Relaxed structures: BaSn0.5Ge0.5O3/Sr0.5Ca0.5Hf0.25Sn0.75O3 on BaSn0.5Ge0.5O3(001)

Each layer is strained to the substrate's lattice, and an alloy is one ordered cell. In a superlattice, the layers' middles were held while the interfaces relaxed.

Bulk Sr0.5Ca0.5Hf0.25Sn0.75O3, strained in its (001) plane, started from a⁻a⁻c⁺ tilts (Sr0.5Ca0.5Hf0.25Sn0.75O3), relaxed in r2SCAN:
{"group": "P-1", "cell": {"a": 5.692, "b": 5.692, "c": 8.01, "alpha": 90.0, "beta": 90.2, "gamma": 90.0}, "sites": [["Ca", "2i", 0.4613, 0.9907, 0.7477], ["Hf", "1a", 0, 0, 0], ["O", "2i", 0.0401, 0.0716, 0.7484], ["O", "2i", 0.2103, 0.7079, 0.9659], ["O", "2i", 0.2114, 0.7099, 0.5386], ["O", "2i", 0.294, 0.2058, 0.4481], ["O", "2i", 0.295, 0.2071, 0.0498], ["O", "2i", 0.4923, 0.5958, 0.2509], ["Sn", "1b", 0, 0, 0.5], ["Sn", "1e", 0.5, 0.5, 0], ["Sn", "1h", 0.5, 0.5, 0.5], ["Sr", "2i", 0.0355, 0.4948, 0.2507]]}

Bulk Sr0.5Ca0.5Hf0.25Sn0.75O3, strained in its (001) plane, started from a⁻a⁻c⁻ tilts (Sr0.5Ca0.5Hf0.25Sn0.75O3), relaxed in r2SCAN:
{"group": "P-1", "cell": {"a": 5.692, "b": 5.692, "c": 8.01, "alpha": 90.0, "beta": 90.2, "gamma": 90.0}, "sites": [["Ca", "2i", 0.4613, 0.9907, 0.7477], ["Hf", "1a", 0, 0, 0], ["O", "2i", 0.0401, 0.0716, 0.7484], ["O", "2i", 0.2103, 0.7078, 0.9659], ["O", "2i", 0.2114, 0.7099, 0.5386], ["O", "2i", 0.294, 0.2057, 0.4481], ["O", "2i", 0.295, 0.2071, 0.0498], ["O", "2i", 0.4923, 0.5958, 0.2509], ["Sn", "1b", 0, 0, 0.5], ["Sn", "1e", 0.5, 0.5, 0], ["Sn", "1h", 0.5, 0.5, 0.5], ["Sr", "2i", 0.0354, 0.4948, 0.2507]]}

A superlattice of the two layers (11 Ba, 6 Ca, 5 Ge, 3 Hf, 72 O, 16 Sn and 7 Sr atoms), relaxed in r2SCAN:
120
Lattice="5.692 0 0 0 5.692 0 0.0018 0.0896 48.0879" pbc="T T T"
O 4.072 1.236 0.082
O 4.464 4.091 0.115
O 2.733 2.828 2.006
O 0.101 0.011 2.09
Ba 5.691 2.824 2.053
Ba 2.861 5.663 2.063
O 4.334 1.368 4.002
Sn 2.841 2.834 4.048
O 4.318 4.319 3.992
Ge 0.021 5.684 4.021
O 1.388 1.346 4.076
O 1.359 4.3 4.065
Ba 5.69 2.841 6.031
Ba 2.85 5.685 6.033
O 5.669 5.683 5.953
O 2.86 2.845 6.107
O 1.475 1.475 8.021
O 4.217 1.475 8.021
Ge 2.846 2.846 8.021
O 1.475 4.217 8.021
O 4.217 4.217 8.021
Sn 0 5.692 8.021
Ba 0 2.846 10.026
O 2.846 2.846 9.951
Ba 2.846 5.692 10.026
O 0 5.692 10.101
O 1.371 1.371 12.031
O 4.321 1.371 12.031
Sn 2.846 2.846 12.031
O 1.371 4.321 12.031
O 4.321 4.321 12.031
Ge 0 5.692 12.031
Ba 0 2.846 14.036
O 0 5.692 13.961
Ba 2.846 5.692 14.036
O 2.846 2.846 14.111
O 1.469 1.48 16.025
O 4.214 1.478 16.044
Ge 2.839 2.849 16.028
O 1.472 4.219 16.024
O 4.215 4.217 16.044
Sn 5.691 5.694 16.036
O 2.813 2.849 17.95
Ba 5.688 2.851 18.031
Ba 2.84 5.699 18.03
O 0.031 5.695 18.108
O 4.315 1.376 19.995
Sn 2.848 2.858 20.011
O 4.283 4.357 19.996
Ge 5.668 5.699 20.048
O 1.388 1.347 20.102
O 1.373 4.339 20.098
Sr 2.848 0.052 21.921
O 5.55 5.68 21.944
O 2.968 2.816 22.027
Ba 0.003 2.862 21.987
O 1.215 1.634 23.943
O 1.708 4.517 23.864
Sn 2.837 2.833 24.104
Hf 0.037 5.67 24.059
O 4.052 1.197 24.205
O 4.515 4.005 24.382
Sr 2.871 5.534 26.043
O 0.351 0.186 26.086
Ca 0.003 2.618 26.094
O 2.358 2.911 26.106
O 4.546 4.011 27.666
O 4.036 1.205 27.772
Sn 2.866 2.869 28.085
Sn 5.688 5.697 28.076
O 1.661 4.509 28.384
O 1.17 1.693 28.457
Ca 0.06 3.089 30.043
Sr 2.817 0.23 30.064
O 3.399 2.823 30.07
O 5.284 5.486 30.061
O 1.18 1.712 31.669
O 1.664 4.529 31.796
Sn 2.847 2.88 32.069
Hf 0.001 5.726 32.069
O 4.03 1.232 32.342
O 4.514 4.048 32.468
O 0.409 0.27 34.084
Ca 5.64 2.667 34.09
O 2.301 2.931 34.078
Sr 2.877 5.532 34.076
O 4.522 4.065 35.658
O 4.042 1.25 35.764
Sn 2.847 2.894 36.073
Sn 0.001 5.74 36.073
O 1.652 4.538 36.383
O 1.172 1.723 36.489
Sr 2.817 0.257 38.071
O 3.393 2.857 38.069
Ca 0.054 3.121 38.057
O 5.285 5.519 38.063
O 1.18 1.742 39.66
O 1.659 4.56 39.794
Sn 2.845 2.913 40.063
Hf 5.692 5.761 40.067
O 4.03 1.269 40.34
O 4.509 4.086 40.473
O 0.408 0.318 42.071
Ca 5.63 2.707 42.087
O 2.29 2.959 42.057
Sr 2.874 5.566 42.066
O 4.521 4.102 43.665
O 4.027 1.284 43.756
Sn 2.822 2.927 44.036
Sn 0.006 0.096 44.051
O 1.664 4.597 44.324
O 1.145 1.784 44.472
O 3.32 2.901 46.015
O 5.327 5.561 46.03
Sr 2.83 0.251 46.057
Ca 5.688 3.169 46.056
O 1.225 1.72 47.751
O 1.586 4.534 47.837
Sn 5.675 0.11 48.042
Sn 2.87 2.955 48.007
